Relaxed structures from a DFT study of an adlayer of CHC on Ni/Si-terminated NiSi(010) (axes b < a < c)

They can include metastable forms and reference structures, such as a clean host or a free molecule. Learned potentials proposed many of the starting structures, and made any amorphous part.

A slab (C8H4Ni40Si40), relaxed in rev-vdW-DF2 with the first 32 atoms held:
92
Lattice="11.2008 0 0 -5.6004 10.3126 0 0 0 25" pbc="T T F"
Ni 1.742 0.04 6
Ni 7.342 0.04 6
Si -0.473 0.931 6
Si 5.128 0.931 6
Ni 1.058 2.618 6
Ni 6.659 2.618 6
Si 3.273 3.509 6
Si 8.873 3.509 6
Ni 1.742 5.196 6
Ni 7.343 5.196 6
Si -0.473 6.087 6
Si 5.128 6.087 6
Ni 1.058 7.774 6
Ni 6.659 7.774 6
Si -2.328 8.666 6
Si 3.273 8.666 6
Si 2.328 1.647 7.682
Si 7.928 1.647 7.682
Ni -1.058 2.538 7.682
Ni 4.542 2.538 7.682
Si 0.473 4.225 7.682
Si 6.073 4.225 7.682
Ni -1.742 5.117 7.682
Ni 3.858 5.117 7.682
Si -3.273 6.803 7.682
Si 2.328 6.803 7.682
Ni -1.058 7.695 7.682
Ni 4.542 7.695 7.682
Si 0.473 9.382 7.682
Si 6.073 9.382 7.682
Ni -1.742 10.273 7.682
Ni 3.858 10.273 7.682
Ni 1.757 0.072 9.348
Si 5.143 6.045 9.333
Ni 1.022 7.783 9.342
Si 3.24 8.718 9.313
Ni 7.345 0.08 9.385
Si 5.096 0.958 9.389
Si 10.673 0.963 9.403
Ni 1.054 2.614 9.361
Ni 6.663 2.615 9.381
Si 3.278 3.509 9.362
Si 8.865 3.496 9.366
Ni 1.732 5.18 9.365
Ni 7.342 5.191 9.389
Si -0.509 6.094 9.374
Ni 6.672 7.775 9.353
Si -2.32 8.69 9.362
Ni 4.532 7.66 10.835
Si 2.36 6.782 10.931
Si 0.411 9.406 10.944
Si 5.989 9.42 10.875
Si 0.396 4.204 10.968
Si 6.03 4.194 11.019
Si 2.347 1.713 11.08
Si 7.915 1.657 11.142
Ni -1.126 2.52 11.073
Ni 4.508 2.523 11.06
Ni -1.787 5.123 11.069
Ni 3.865 5.123 11.079
Si -3.288 6.828 11.051
Ni -1.117 7.682 11.075
Ni -1.716 10.27 11.11
Ni 3.879 10.241 11.168
Ni 1.658 0.094 12.404
Ni 1.654 5.254 12.499
Ni 1.028 7.732 12.456
Ni 6.528 7.875 12.54
Ni 1.736 10.268 12.513
Ni 0.934 2.662 12.643
Ni 7.215 5.294 12.567
Si 3.127 8.491 12.557
Si -2.546 8.723 12.641
Ni 6.53 2.631 12.683
Si 3.115 3.573 12.721
Si 8.691 3.587 12.731
Si 5.084 6.019 12.812
Si -0.501 5.817 12.856
Si 10.746 0.091 13.178
C -0.951 2.748 13.214
C 4.636 2.667 13.188
Si -0.422 10.302 13.159
C -0.684 7.545 13.309
C 4.597 7.708 13.5
C 4.991 1.622 14.015
C -0.539 1.722 14.041
C -1.162 8.696 14.017
C 5.369 8.74 14.093
H 5.972 8.613 15
H 4.968 1.72 15.11
H -0.502 1.829 15.135
H -1.4 8.649 15.087

A slab (C10H5Ni40Si40), relaxed in rev-vdW-DF2 with the first 32 atoms held:
95
Lattice="11.2008 0 0 -5.6004 10.3126 0 0 0 25" pbc="T T F"
Ni 1.742 0.04 6
Ni 7.342 0.04 6
Si -0.473 0.931 6
Si 5.128 0.931 6
Ni 1.058 2.618 6
Ni 6.659 2.618 6
Si 3.273 3.509 6
Si 8.873 3.509 6
Ni 1.742 5.196 6
Ni 7.343 5.196 6
Si -0.473 6.087 6
Si 5.128 6.087 6
Ni 1.058 7.774 6
Ni 6.659 7.774 6
Si -2.328 8.666 6
Si 3.273 8.666 6
Si 2.328 1.647 7.682
Si 7.928 1.647 7.682
Ni -1.058 2.538 7.682
Ni 4.542 2.538 7.682
Si 0.473 4.225 7.682
Si 6.073 4.225 7.682
Ni -1.742 5.117 7.682
Ni 3.858 5.117 7.682
Si -3.273 6.803 7.682
Si 2.328 6.803 7.682
Ni -1.058 7.695 7.682
Ni 4.542 7.695 7.682
Si 0.473 9.382 7.682
Si 6.073 9.382 7.682
Ni -1.742 10.273 7.682
Ni 3.858 10.273 7.682
Ni 7.36 0.062 9.323
Si 8.871 3.504 9.349
Ni 1.775 5.195 9.291
Si -0.46 6.08 9.315
Si 5.13 6.12 9.343
Ni 1.047 7.809 9.334
Si -2.367 8.73 9.318
Ni 1.727 0.063 9.436
Si -0.481 0.938 9.378
Si 5.088 0.921 9.416
Ni 1.084 2.607 9.386
Ni 6.659 2.603 9.369
Si 3.283 3.464 9.359
Ni 7.351 5.184 9.375
Ni 6.617 7.81 9.399
Si 3.309 8.69 9.395
Ni -1.099 7.698 10.812
Si 0.472 4.305 10.912
Ni 3.847 5.083 10.896
Si 2.319 6.828 10.915
Si 7.953 1.623 11.042
Ni -1.023 2.558 10.969
Si 6.027 4.197 11.003
Si -3.218 6.792 10.959
Si 0.486 9.443 10.953
Si 2.387 1.661 11.098
Ni 4.529 2.475 11.082
Ni -1.702 5.11 11.055
Si 5.985 9.409 11.098
Ni 3.901 10.261 11.059
Ni 4.441 7.672 11.181
Ni -1.682 10.223 11.251
Ni 0.834 7.732 12.439
Ni 7.356 5.221 12.478
Ni 1.76 5.316 12.53
Ni 6.637 7.762 12.463
Ni 1.683 0.118 12.608
Ni 6.611 2.588 12.595
Ni 1.135 2.85 12.607
Si 8.732 3.432 12.611
Si 5.222 5.98 12.618
Si -2.455 8.492 12.629
Ni 1.92 10.237 12.573
Si -0.549 5.772 12.949
Si 3.263 3.558 13.021
C 9.425 0.099 13.082
C 4.743 2.474 13.087
Si 3.038 7.905 13.11
Si -0.302 1.179 13.194
Si -0.276 10.182 13.22
C -0.835 2.965 13.511
C -1 7.545 13.49
C 3.713 5.286 13.562
C -0.12 4.143 13.918
C 5.249 1.541 13.977
C 3.357 9.479 13.982
C 2.852 6.291 14.058
C -0.168 8.517 14.107
H 0.41 4.163 14.877
H 2.217 6.163 14.944
H 0.449 8.335 14.996
H 5.261 1.72 15.061
H 3.425 9.614 15.071

A slab (C10H5Ni40Si40), relaxed in rev-vdW-DF2 with the first 32 atoms held:
95
Lattice="11.2008 0 0 -5.6004 10.3126 0 0 0 25" pbc="T T F"
Ni 1.742 0.04 6
Ni 7.342 0.04 6
Si -0.473 0.931 6
Si 5.128 0.931 6
Ni 1.058 2.618 6
Ni 6.659 2.618 6
Si 3.273 3.509 6
Si 8.873 3.509 6
Ni 1.742 5.196 6
Ni 7.343 5.196 6
Si -0.473 6.087 6
Si 5.128 6.087 6
Ni 1.058 7.774 6
Ni 6.659 7.774 6
Si -2.328 8.666 6
Si 3.273 8.666 6
Si 2.328 1.647 7.682
Si 7.928 1.647 7.682
Ni -1.058 2.538 7.682
Ni 4.542 2.538 7.682
Si 0.473 4.225 7.682
Si 6.073 4.225 7.682
Ni -1.742 5.117 7.682
Ni 3.858 5.117 7.682
Si -3.273 6.803 7.682
Si 2.328 6.803 7.682
Ni -1.058 7.695 7.682
Ni 4.542 7.695 7.682
Si 0.473 9.382 7.682
Si 6.073 9.382 7.682
Ni -1.742 10.273 7.682
Ni 3.858 10.273 7.682
Ni 7.364 0.071 9.324
Si 8.859 3.518 9.338
Si -0.445 6.041 9.324
Si 5.121 6.134 9.348
Ni 1.055 7.799 9.31
Si -2.352 8.709 9.315
Ni 1.744 0.052 9.408
Si -0.468 0.927 9.371
Si 5.087 0.933 9.402
Ni 1.078 2.602 9.364
Ni 6.65 2.618 9.357
Si 3.27 3.466 9.364
Ni 1.748 5.181 9.355
Ni 7.334 5.193 9.373
Ni 6.624 7.81 9.397
Si 3.325 8.721 9.411
Ni -1.06 7.655 10.816
Ni 3.827 5.11 10.902
Si 2.318 6.857 10.924
Si 0.481 9.441 10.922
Si 7.936 1.653 11.042
Ni -1.042 2.555 10.953
Si 0.484 4.209 11.025
Si 5.999 4.205 10.997
Si -3.216 6.785 10.957
Ni 9.554 0 11.099
Si 2.394 1.63 11.067
Ni 4.506 2.475 11.061
Ni -1.713 5.098 11.071
Si 6.031 9.426 11.091
Ni 4.451 7.71 11.184
Ni -1.676 10.197 11.194
Ni 7.303 5.24 12.49
Ni 0.899 7.823 12.463
Ni 6.645 7.753 12.451
Ni 1.905 10.242 12.536
Ni 6.568 2.604 12.57
Ni 1.72 5.326 12.569
Si 5.186 6.007 12.624
Si -2.429 8.469 12.599
Ni 1.853 0.004 12.692
Ni 1.201 2.689 12.67
Si 8.688 3.503 12.694
Si -0.485 5.971 12.766
C 9.36 0.272 13.106
C 4.7 2.543 13.079
Si 3.229 3.625 13.086
Si 3.12 8.024 13.11
Si -0.927 1.858 13.167
Si -0.285 10.249 13.194
C -0.982 7.63 13.513
C 3.67 5.365 13.601
C 0.815 1.335 13.929
C 5.178 1.593 13.966
C 3.418 9.601 14.003
C 2.837 6.408 14.062
C -0.145 8.602 14.116
C 1.101 0.188 14.459
H 2.193 6.312 14.944
H 0.472 8.427 15.005
H 5.179 1.759 15.052
H 3.403 9.755 15.093
H -4.688 9.842 15.299

A slab (C10H5Ni40Si40), relaxed in rev-vdW-DF2 with the first 32 atoms held:
95
Lattice="11.2008 0 0 -5.6004 10.3126 0 0 0 25" pbc="T T F"
Ni 1.742 0.04 6
Ni 7.342 0.04 6
Si -0.473 0.931 6
Si 5.128 0.931 6
Ni 1.058 2.618 6
Ni 6.659 2.618 6
Si 3.273 3.509 6
Si 8.873 3.509 6
Ni 1.742 5.196 6
Ni 7.343 5.196 6
Si -0.473 6.087 6
Si 5.128 6.087 6
Ni 1.058 7.774 6
Ni 6.659 7.774 6
Si -2.328 8.666 6
Si 3.273 8.666 6
Si 2.328 1.647 7.682
Si 7.928 1.647 7.682
Ni -1.058 2.538 7.682
Ni 4.542 2.538 7.682
Si 0.473 4.225 7.682
Si 6.073 4.225 7.682
Ni -1.742 5.117 7.682
Ni 3.858 5.117 7.682
Si -3.273 6.803 7.682
Si 2.328 6.803 7.682
Ni -1.058 7.695 7.682
Ni 4.542 7.695 7.682
Si 0.473 9.382 7.682
Si 6.073 9.382 7.682
Ni -1.742 10.273 7.682
Ni 3.858 10.273 7.682
Ni 1.756 0.074 9.35
Si -0.479 6.037 9.342
Si 5.138 6.039 9.329
Ni 1.026 7.771 9.32
Si -2.354 8.707 9.322
Si 3.222 8.743 9.308
Ni 7.364 0.119 9.388
Si -0.545 1.008 9.437
Si 5.096 0.96 9.398
Ni 1.077 2.618 9.375
Ni 6.661 2.619 9.373
Si 3.299 3.494 9.378
Si 8.883 3.497 9.404
Ni 1.745 5.174 9.373
Ni 7.35 5.176 9.351
Ni 6.648 7.77 9.354
Ni 4.506 7.688 10.809
Ni -1.097 7.646 10.857
Si 0.432 9.393 10.893
Si 6.001 9.44 10.887
Si 0.427 4.213 11.004
Si 6.033 4.193 10.982
Si -3.32 6.746 11.025
Si 2.32 6.822 10.953
Si 2.397 1.644 11.059
Ni 4.536 2.512 11.107
Ni -1.757 5.128 11.089
Ni 3.844 5.131 11.063
Ni -1.662 10.218 11.15
Si 7.872 1.768 11.22
Ni -1.157 2.559 11.166
Ni 3.913 10.305 11.208
Ni 7.35 0.002 12.441
Ni -3.81 10.288 12.424
Ni 1.656 5.327 12.516
Ni 0.965 7.825 12.53
Ni 6.534 7.859 12.507
Si -2.446 8.496 12.546
Si 3.144 8.55 12.541
Ni 1.01 2.57 12.555
Si 3.045 3.603 12.682
Ni 7.115 5.246 12.659
Si 5.018 6.085 12.715
Ni 6.399 2.695 12.904
Si -0.439 5.987 13.028
Si 5.224 0.079 13.18
Si 10.865 0.052 13.197
C 4.474 2.634 13.206
C -0.815 2.655 13.164
Si -1.849 4.129 13.172
C -0.984 7.724 13.506
C 4.587 7.723 13.5
C -0.437 1.674 14.049
C 7.776 3.833 13.99
C 4.851 1.635 14.07
C -0.191 8.743 14.088
C 5.408 8.705 14.105
C 6.538 4.194 14.254
H 6.02 8.53 14.998
H 0.44 8.589 14.971
H -0.382 1.836 15.134
H 5.863 4.34 15.09
H 4.768 1.734 15.162

A slab (C14H7Ni40Si40), relaxed in rev-vdW-DF2 with the first 32 atoms held:
101
Lattice="11.2008 0 0 -5.6004 10.3126 0 0 0 25" pbc="T T F"
Ni 1.742 0.04 6
Ni 7.342 0.04 6
Si -0.473 0.931 6
Si 5.128 0.931 6
Ni 1.058 2.618 6
Ni 6.659 2.618 6
Si 3.273 3.509 6
Si 8.873 3.509 6
Ni 1.742 5.196 6
Ni 7.343 5.196 6
Si -0.473 6.087 6
Si 5.128 6.087 6
Ni 1.058 7.774 6
Ni 6.659 7.774 6
Si -2.328 8.666 6
Si 3.273 8.666 6
Si 2.328 1.647 7.682
Si 7.928 1.647 7.682
Ni -1.058 2.538 7.682
Ni 4.542 2.538 7.682
Si 0.473 4.225 7.682
Si 6.073 4.225 7.682
Ni -1.742 5.117 7.682
Ni 3.858 5.117 7.682
Si -3.273 6.803 7.682
Si 2.328 6.803 7.682
Ni -1.058 7.695 7.682
Ni 4.542 7.695 7.682
Si 0.473 9.382 7.682
Si 6.073 9.382 7.682
Ni -1.742 10.273 7.682
Ni 3.858 10.273 7.682
Ni 7.363 0.065 9.315
Si 3.252 3.44 9.344
Si 8.837 3.519 9.307
Ni 1.762 5.196 9.303
Si -0.458 6.091 9.316
Si 5.145 6.122 9.325
Ni 1.056 7.816 9.34
Si -2.369 8.723 9.317
Ni 1.74 0.054 9.409
Si -0.455 0.894 9.377
Si 5.084 0.925 9.414
Ni 1.078 2.588 9.406
Ni 6.657 2.61 9.391
Ni 7.349 5.205 9.361
Ni 6.625 7.814 9.376
Si 3.333 8.706 9.397
Ni -1.053 2.571 10.847
Ni 3.837 5.068 10.831
Ni -1.106 7.704 10.815
Si 0.441 4.301 10.907
Si 2.359 6.852 10.897
Si 7.998 1.596 11.039
Si 6.038 4.202 11.031
Si -3.261 6.787 10.999
Si 0.502 9.457 10.955
Ni 4.486 2.476 11.066
Ni -1.721 5.123 11.05
Ni 3.963 10.24 11.067
Si 2.301 1.59 11.176
Ni 4.497 7.674 11.162
Si -5.105 9.422 11.194
Ni -1.672 10.244 11.259
Ni 0.859 7.749 12.418
Ni 1.775 5.329 12.475
Ni 6.615 2.54 12.562
Ni 1.041 2.852 12.611
Si 8.787 3.417 12.58
Ni 7.342 5.14 12.649
Si 5.174 5.958 12.566
Ni 6.639 7.699 12.636
Si -2.439 8.523 12.598
Ni 1.978 10.233 12.574
Ni 1.754 0.113 12.915
Si -0.539 5.82 12.927
Si 3.227 3.568 12.965
C 9.516 0.145 13.075
C 4.723 2.489 13.056
Si 3.077 7.925 13.085
Si -0.228 10.232 13.21
C -0.992 7.59 13.474
Si -0.352 1.295 13.604
C -0.853 3.068 13.645
C 3.696 5.288 13.56
C 5.23 1.584 13.972
C -0.14 4.251 13.977
C 2.848 6.311 14.038
C 3.459 9.488 13.953
C 6.981 6.622 14.139
C -0.146 8.556 14.083
C 7.527 5.624 14.694
C 0.804 0.465 14.753
H 0.478 4.301 14.882
H 2.179 6.188 14.899
C -3.799 10.027 14.939
H 0.489 8.357 14.957
H 3.515 9.6 15.047
H 5.231 1.783 15.053
H 7.924 5.053 15.518
H -3.201 9.389 15.573

A slab (C14H7Ni40Si40), relaxed in rev-vdW-DF2 with the first 32 atoms held:
101
Lattice="11.2008 0 0 -5.6004 10.3126 0 0 0 25" pbc="T T F"
Ni 1.742 0.04 6
Ni 7.342 0.04 6
Si -0.473 0.931 6
Si 5.128 0.931 6
Ni 1.058 2.618 6
Ni 6.659 2.618 6
Si 3.273 3.509 6
Si 8.873 3.509 6
Ni 1.742 5.196 6
Ni 7.343 5.196 6
Si -0.473 6.087 6
Si 5.128 6.087 6
Ni 1.058 7.774 6
Ni 6.659 7.774 6
Si -2.328 8.666 6
Si 3.273 8.666 6
Si 2.328 1.647 7.682
Si 7.928 1.647 7.682
Ni -1.058 2.538 7.682
Ni 4.542 2.538 7.682
Si 0.473 4.225 7.682
Si 6.073 4.225 7.682
Ni -1.742 5.117 7.682
Ni 3.858 5.117 7.682
Si -3.273 6.803 7.682
Si 2.328 6.803 7.682
Ni -1.058 7.695 7.682
Ni 4.542 7.695 7.682
Si 0.473 9.382 7.682
Si 6.073 9.382 7.682
Ni -1.742 10.273 7.682
Ni 3.858 10.273 7.682
Ni 7.352 0.086 9.333
Si 8.84 3.512 9.313
Ni 1.768 5.178 9.316
Ni 7.36 5.192 9.342
Si -0.471 6.063 9.328
Si 5.148 6.141 9.324
Ni 1.038 7.81 9.329
Si -2.362 8.729 9.319
Ni 1.745 0.062 9.383
Si -0.463 0.906 9.373
Si 5.08 0.928 9.422
Ni 1.094 2.581 9.413
Ni 6.655 2.605 9.383
Si 3.283 3.423 9.377
Ni 6.63 7.824 9.42
Si 3.306 8.725 9.385
Ni 3.86 5.083 10.841
Ni -1.093 7.684 10.795
Ni -1.078 2.553 10.861
Si 0.437 4.273 10.904
Si 2.341 6.855 10.881
Si 6.029 4.206 10.968
Si -3.236 6.745 10.985
Si 0.512 9.443 10.961
Si 7.918 1.67 11.14
Ni 4.538 2.466 11.14
Ni -1.734 5.08 11.127
Ni 4.449 7.724 11.146
Ni 3.925 10.293 11.071
Si 2.341 1.559 11.168
Si -5.144 9.487 11.151
Ni -1.657 10.205 11.262
Ni 1.779 5.316 12.447
Ni 0.85 7.726 12.427
Ni 6.633 7.74 12.425
Si 5.147 6.036 12.542
Ni 1.085 2.814 12.578
Ni 7.249 5.197 12.639
Si -2.424 8.45 12.597
Ni 1.969 10.233 12.588
Si 8.959 3.43 12.712
Ni 6.54 2.674 12.8
Ni 1.768 0.052 12.903
Si 3.21 3.559 12.976
Si -0.489 5.777 12.952
C 9.529 0.155 13.082
C 4.62 2.404 13.114
Si 3.057 7.944 13.075
Si -0.234 10.159 13.228
C 3.681 5.301 13.514
C -0.984 7.533 13.501
Si -0.264 1.225 13.611
C -0.663 3.01 13.675
C 5.108 1.475 14.013
C 0.006 4.217 14.001
C 2.828 6.316 14.009
C 3.455 9.499 13.954
C 7.789 3.787 14.078
C -0.146 8.502 14.116
C 6.583 4.255 14.256
C 0.849 0.328 14.757
H 0.634 4.292 14.897
H 2.16 6.18 14.869
C -3.761 9.872 14.916
H 5.807 4.423 14.992
H 0.49 8.304 14.989
H 3.522 9.602 15.049
H 5.071 1.643 15.099
H -3.15 9.241 15.544

A slab (C16H8Ni40Si40), relaxed in rev-vdW-DF2 with the first 32 atoms held:
104
Lattice="11.2008 0 0 -5.6004 10.3126 0 0 0 25" pbc="T T F"
Ni 1.742 0.04 6
Ni 7.342 0.04 6
Si -0.473 0.931 6
Si 5.128 0.931 6
Ni 1.058 2.618 6
Ni 6.659 2.618 6
Si 3.273 3.509 6
Si 8.873 3.509 6
Ni 1.742 5.196 6
Ni 7.343 5.196 6
Si -0.473 6.087 6
Si 5.128 6.087 6
Ni 1.058 7.774 6
Ni 6.659 7.774 6
Si -2.328 8.666 6
Si 3.273 8.666 6
Si 2.328 1.647 7.682
Si 7.928 1.647 7.682
Ni -1.058 2.538 7.682
Ni 4.542 2.538 7.682
Si 0.473 4.225 7.682
Si 6.073 4.225 7.682
Ni -1.742 5.117 7.682
Ni 3.858 5.117 7.682
Si -3.273 6.803 7.682
Si 2.328 6.803 7.682
Ni -1.058 7.695 7.682
Ni 4.542 7.695 7.682
Si 0.473 9.382 7.682
Si 6.073 9.382 7.682
Ni -1.742 10.273 7.682
Ni 3.858 10.273 7.682
Ni 7.375 0.061 9.31
Si 8.829 3.519 9.301
Ni 1.763 5.187 9.298
Si -0.447 6.077 9.309
Si 5.14 6.129 9.323
Ni 1.066 7.812 9.342
Si -2.376 8.741 9.298
Ni 1.739 0.064 9.429
Si -0.453 0.891 9.384
Si 5.091 0.928 9.398
Ni 1.08 2.585 9.413
Ni 6.657 2.613 9.383
Si 3.265 3.444 9.373
Ni 7.336 5.204 9.382
Ni 6.616 7.819 9.361
Si 3.349 8.695 9.418
Ni -1.07 2.569 10.845
Ni 3.852 5.101 10.815
Ni -1.093 7.713 10.767
Si 0.437 4.299 10.91
Si -3.232 6.824 10.942
Si 2.346 6.823 10.907
Si 0.506 9.464 10.937
Si 7.979 1.6 11.043
Si 6 4.209 11.037
Ni -1.735 5.127 11.04
Ni 4.514 2.452 11.062
Ni 3.976 10.234 11.085
Si 2.338 1.637 11.198
Ni 4.509 7.647 11.219
Si 6.104 9.381 11.195
Ni -1.666 10.252 11.233
Ni 0.858 7.752 12.393
Ni 1.738 5.276 12.498
Ni 6.574 2.562 12.566
Ni 1.017 2.832 12.596
Si 8.763 3.416 12.575
Ni 7.389 5.201 12.604
Ni 6.739 7.676 12.631
Si -2.386 8.544 12.567
Ni 1.978 10.232 12.563
Si 5.033 5.902 12.697
Ni 1.767 0.106 12.898
Si -0.559 5.83 12.904
C 4.59 2.511 13.047
C 9.503 0.148 13.085
Si 3.057 7.944 13.075
Si -0.222 10.259 13.183
C -0.954 7.613 13.456
Si -0.368 1.304 13.6
C -0.876 3.08 13.643
Si 3.073 3.459 13.642
C 3.494 5.256 13.566
C 5.192 1.613 13.927
C -0.164 4.268 13.961
C 6.245 6.196 14.036
C 2.737 6.351 14.031
C 3.445 9.492 13.964
C -0.115 8.584 14.066
C 7.51 6.519 14.157
C 0.77 0.404 14.711
H 0.452 4.317 14.868
H 2.105 6.294 14.93
H -2.917 6.708 14.892
H 0.527 8.392 14.937
C -3.842 9.951 14.89
H 5.178 1.78 15.014
H 3.497 9.607 15.058
C 2.737 3.069 15.414
H -3.249 9.33 15.546
C 2.454 2.874 16.583
H 2.21 2.688 17.61

A slab (C16H8Ni40Si40), relaxed in rev-vdW-DF2 with the first 32 atoms held:
104
Lattice="11.2008 0 0 -5.6004 10.3126 0 0 0 25" pbc="T T F"
Ni 1.742 0.04 6
Ni 7.342 0.04 6
Si -0.473 0.931 6
Si 5.128 0.931 6
Ni 1.058 2.618 6
Ni 6.659 2.618 6
Si 3.273 3.509 6
Si 8.873 3.509 6
Ni 1.742 5.196 6
Ni 7.343 5.196 6
Si -0.473 6.087 6
Si 5.128 6.087 6
Ni 1.058 7.774 6
Ni 6.659 7.774 6
Si -2.328 8.666 6
Si 3.273 8.666 6
Si 2.328 1.647 7.682
Si 7.928 1.647 7.682
Ni -1.058 2.538 7.682
Ni 4.542 2.538 7.682
Si 0.473 4.225 7.682
Si 6.073 4.225 7.682
Ni -1.742 5.117 7.682
Ni 3.858 5.117 7.682
Si -3.273 6.803 7.682
Si 2.328 6.803 7.682
Ni -1.058 7.695 7.682
Ni 4.542 7.695 7.682
Si 0.473 9.382 7.682
Si 6.073 9.382 7.682
Ni -1.742 10.273 7.682
Ni 3.858 10.273 7.682
Ni 7.349 0.087 9.336
Si 8.846 3.51 9.316
Ni 1.765 5.173 9.302
Ni 7.36 5.188 9.346
Si -0.464 6.051 9.328
Si 5.169 6.147 9.298
Ni 1.033 7.805 9.331
Si -2.369 8.728 9.314
Ni 1.748 0.073 9.404
Si -0.455 0.916 9.376
Si 5.082 0.921 9.405
Ni 1.098 2.586 9.419
Ni 6.658 2.606 9.367
Si 3.285 3.41 9.396
Ni 6.632 7.829 9.414
Si 3.293 8.718 9.385
Ni 3.861 5.129 10.757
Ni -1.103 7.674 10.789
Ni -1.075 2.564 10.875
Si 0.473 4.282 10.938
Si 2.313 6.824 10.897
Si 5.993 4.198 10.959
Si -3.25 6.734 10.991
Si 0.491 9.438 10.951
Si 7.904 1.684 11.14
Ni 4.575 2.42 11.112
Ni -1.728 5.084 11.121
Ni 4.433 7.729 11.141
Si 6.046 9.476 11.146
Ni 3.918 10.301 11.061
Si 2.378 1.613 11.209
Ni -1.684 10.187 11.235
Ni 0.845 7.728 12.427
Ni 6.604 7.716 12.425
Ni 1.811 5.28 12.525
Si 5.09 5.997 12.521
Ni 1.095 2.833 12.611
Ni 7.216 5.189 12.633
Si -2.443 8.441 12.583
Ni 1.95 10.239 12.569
Si 8.949 3.442 12.711
Ni 6.486 2.69 12.794
Ni 1.77 0.044 12.892
Si -0.496 5.794 12.946
Si 3.063 7.985 13.047
C 9.52 0.191 13.063
C 4.517 2.461 13.073
Si -0.268 10.188 13.195
C -0.993 7.55 13.495
Si -0.268 1.25 13.608
C 3.648 5.336 13.57
C -0.673 3.034 13.686
Si 3.117 3.545 13.663
C 5.053 1.512 13.946
C 3.443 9.539 13.934
C -0.019 4.249 14.008
C 2.839 6.398 14.03
C 7.764 3.777 14.063
C -0.166 8.535 14.096
C 6.559 4.237 14.259
C 0.808 0.278 14.726
H 0.576 4.331 14.927
H 2.191 6.31 14.914
C -3.848 9.764 14.869
H 5.013 1.659 15.036
H 5.798 4.412 15.012
H 0.475 8.352 14.97
H 3.499 9.643 15.029
C 2.771 3.178 15.44
H -3.278 9.089 15.491
C 2.505 2.922 16.602
H 2.27 2.688 17.621

A slab (C16H8Ni40Si40), relaxed in rev-vdW-DF2 with the first 32 atoms held:
104
Lattice="11.2008 0 0 -5.6004 10.3126 0 0 0 25" pbc="T T F"
Ni 1.742 0.04 6
Ni 7.342 0.04 6
Si -0.473 0.931 6
Si 5.128 0.931 6
Ni 1.058 2.618 6
Ni 6.659 2.618 6
Si 3.273 3.509 6
Si 8.873 3.509 6
Ni 1.742 5.196 6
Ni 7.343 5.196 6
Si -0.473 6.087 6
Si 5.128 6.087 6
Ni 1.058 7.774 6
Ni 6.659 7.774 6
Si -2.328 8.666 6
Si 3.273 8.666 6
Si 2.328 1.647 7.682
Si 7.928 1.647 7.682
Ni -1.058 2.538 7.682
Ni 4.542 2.538 7.682
Si 0.473 4.225 7.682
Si 6.073 4.225 7.682
Ni -1.742 5.117 7.682
Ni 3.858 5.117 7.682
Si -3.273 6.803 7.682
Si 2.328 6.803 7.682
Ni -1.058 7.695 7.682
Ni 4.542 7.695 7.682
Si 0.473 9.382 7.682
Si 6.073 9.382 7.682
Ni -1.742 10.273 7.682
Ni 3.858 10.273 7.682
Ni 7.35 0.087 9.337
Si 8.846 3.51 9.316
Ni 1.764 5.173 9.302
Ni 7.36 5.189 9.345
Si -0.464 6.051 9.328
Si 5.169 6.147 9.299
Ni 1.034 7.805 9.331
Si -2.369 8.728 9.314
Ni 1.748 0.073 9.403
Si -0.455 0.916 9.376
Si 5.082 0.921 9.405
Ni 1.098 2.586 9.419
Ni 6.658 2.606 9.367
Si 3.285 3.411 9.396
Ni 6.632 7.829 9.414
Si 3.294 8.719 9.385
Ni 3.861 5.129 10.758
Ni -1.103 7.674 10.789
Ni -1.074 2.564 10.876
Si 0.473 4.282 10.938
Si 2.313 6.825 10.897
Si 5.994 4.198 10.96
Si -3.25 6.734 10.991
Si 0.492 9.438 10.951
Si 7.905 1.684 11.14
Ni 4.574 2.421 11.111
Ni -1.728 5.084 11.121
Ni 4.433 7.73 11.141
Si 6.047 9.476 11.146
Ni 3.92 10.302 11.063
Si 2.379 1.614 11.208
Ni -1.683 10.188 11.234
Ni 0.845 7.729 12.427
Ni 6.604 7.716 12.425
Ni 1.81 5.28 12.523
Si 5.09 5.998 12.521
Ni 1.095 2.832 12.61
Ni 7.215 5.188 12.635
Si -2.444 8.443 12.582
Ni 1.951 10.239 12.57
Si 8.948 3.442 12.71
Ni 6.487 2.686 12.792
Ni 1.771 0.048 12.891
Si -0.497 5.796 12.945
Si 3.062 7.987 13.047
C 9.521 0.191 13.065
C 4.514 2.462 13.072
Si -0.266 10.189 13.194
C -0.994 7.552 13.493
Si -0.269 1.252 13.611
C 3.647 5.338 13.568
C -0.673 3.036 13.687
Si 3.115 3.546 13.663
C 5.051 1.514 13.945
C 3.444 9.538 13.936
C -0.019 4.252 14.008
C 2.837 6.399 14.027
C 7.762 3.774 14.062
C -0.166 8.536 14.095
C 6.56 4.238 14.26
C 0.81 0.283 14.727
H 0.576 4.335 14.926
H 2.188 6.309 14.911
C -3.843 9.772 14.87
H 5.008 1.663 15.035
H 5.798 4.407 15.013
H 0.473 8.352 14.97
H 3.502 9.641 15.031
C 2.778 3.19 15.444
H -3.27 9.099 15.492
C 2.519 2.955 16.612
H 2.29 2.744 17.637
